Relaxed structures: GaAs0.1875Sb0.8125/AlAs on In0.36Ga0.64As(001)

Each layer is strained to the substrate's lattice, and an alloy is one quasirandom cell.

Bulk GaAs0.1875Sb0.8125, strained in its (001) plane (GaAs0.1875Sb0.8125), relaxed in r2SCAN+rVV10:
{"group": "C2", "cell": {"a": 11.616, "b": 11.616, "c": 12.421, "beta": 90.0}, "sites": [["As", "2a", 0, 0.2446, 0], ["As", "4c", 0.0007, 0.0027, 0.7524], ["Ga", "4c", 0.1151, 0.1248, 0.8755], ["Ga", "4c", 0.1191, 0.1195, 0.3678], ["Ga", "4c", 0.1193, 0.8812, 0.1321], ["Ga", "4c", 0.1202, 0.3674, 0.1158], ["Ga", "4c", 0.1203, 0.882, 0.6337], ["Ga", "4c", 0.1255, 0.6257, 0.877], ["Ga", "4c", 0.126, 0.3743, 0.6227], ["Ga", "4c", 0.1268, 0.6252, 0.3755], ["Sb", "2a", 0, 0.7548, 0], ["Sb", "2b", 0, 0.2456, 0.5], ["Sb", "2b", 0, 0.7547, 0.5], ["Sb", "4c", 0.0007, 0.4975, 0.2479], ["Sb", "4c", 0.2454, 0.0003, 0.4999], ["Sb", "4c", 0.2464, 0.9993, 0.0005], ["Sb", "4c", 0.2481, 0.2502, 0.2477], ["Sb", "4c", 0.2481, 0.2502, 0.7518]]}

Bulk AlAs, strained in its (001) plane (AlAs), relaxed in r2SCAN+rVV10:
{"group": "I-4m2", "cell": {"a": 4.107, "c": 5.521}, "sites": [["Al", "2a", 0, 0, 0], ["As", "2d", 0, 0.5, 0.75]]}

A superlattice of the two layers (24 Al, 29 As, 24 Ga and 19 Sb atoms), relaxed in r2SCAN:
96
Lattice="8.2137 0 0 0 8.2137 0 0 0 35.2217" pbc="T T T"
Ga 8.206 4.107 0.747
Ga 0.08 0.002 0.814
Ga 4.114 4.079 0.783
Ga 4.023 0.029 0.855
As 2.031 0.031 2.316
Sb 6.179 0.02 2.341
Sb 2.035 4.089 2.331
Sb 6.179 4.074 2.38
Ga 2.05 6.264 3.762
Ga 1.974 1.966 3.864
Ga 6.159 6.178 3.897
Ga 6.268 2.017 3.998
As 0.054 2.002 5.428
Sb 4.08 2.014 5.429
Sb 0.041 6.184 5.412
Sb 4.063 6.202 5.418
Ga 0.028 4.005 6.861
Ga 0.083 0.072 6.974
Ga 4.096 4.109 6.951
Ga 4.005 0.001 7.067
As 2.025 0.014 8.502
Sb 6.172 0.013 8.512
Sb 2.038 4.095 8.507
Sb 6.187 4.091 8.505
Ga 2.049 1.956 9.995
Ga 2.038 6.26 9.983
Ga 6.157 2.038 10.117
Ga 6.172 6.175 10.097
Sb 0.038 2.014 11.643
Sb 4.062 2.011 11.641
Sb 0.038 6.206 11.645
Sb 4.066 6.202 11.65
Ga 0.026 4.11 13.162
Ga 4.075 4.089 13.186
Ga 0.089 0.004 13.298
Ga 4.01 0.021 13.322
Sb 6.175 4.08 14.741
As 2.032 0.031 14.801
Sb 6.173 0.02 14.799
Sb 2.034 4.097 14.787
Ga 2.049 6.262 16.24
Ga 1.966 1.977 16.337
Ga 6.157 6.144 16.313
Ga 6.265 2.061 16.409
As 0.025 2.039 17.879
Sb 4.096 2.041 17.863
Sb 0.017 6.172 17.859
Sb 4.084 6.175 17.865
Al 8.212 0.092 19.391
Al 0.024 4.011 19.365
Al 4.112 0.006 19.492
Al 4.084 4.102 19.463
As 2.029 0.018 20.823
As 6.188 0.019 20.825
As 2.028 4.088 20.826
As 6.185 4.089 20.783
Al 2.05 2.052 22.223
Al 6.164 2.063 22.21
Al 2.03 6.161 22.188
Al 6.186 6.153 22.175
As 4.111 6.158 23.545
As 4.11 2.056 23.587
As 8.211 2.056 23.598
As 8.212 6.158 23.59
Al 0 4.109 24.972
Al 4.108 4.115 24.954
Al 4.109 8.206 24.952
Al 8.212 8.213 24.97
As 2.058 4.11 26.343
As 6.157 4.11 26.343
As 2.058 8.211 26.343
As 6.156 8.211 26.344
Al 2.056 2.056 27.725
Al 6.159 2.054 27.723
Al 2.055 6.158 27.729
Al 6.159 6.16 27.726
As 4.11 2.057 29.107
As 8.212 2.057 29.107
As 4.11 6.158 29.107
As 8.212 6.157 29.106
Al 4.107 -0.001 30.481
Al 4.115 4.108 30.494
Al 8.206 4.11 30.498
Al 0.001 8.211 30.485
As 2.057 4.111 31.862
As 6.157 4.111 31.901
As 2.057 8.209 31.861
As 6.157 8.21 31.86
Al 2.053 2.055 33.229
Al 2.065 6.158 33.248
Al 6.16 2.032 33.256
Al 6.151 6.183 33.274
As 0.013 2.038 34.61
As 4.093 2.035 34.616
As 0.015 6.177 34.617
As 4.095 6.177 34.667
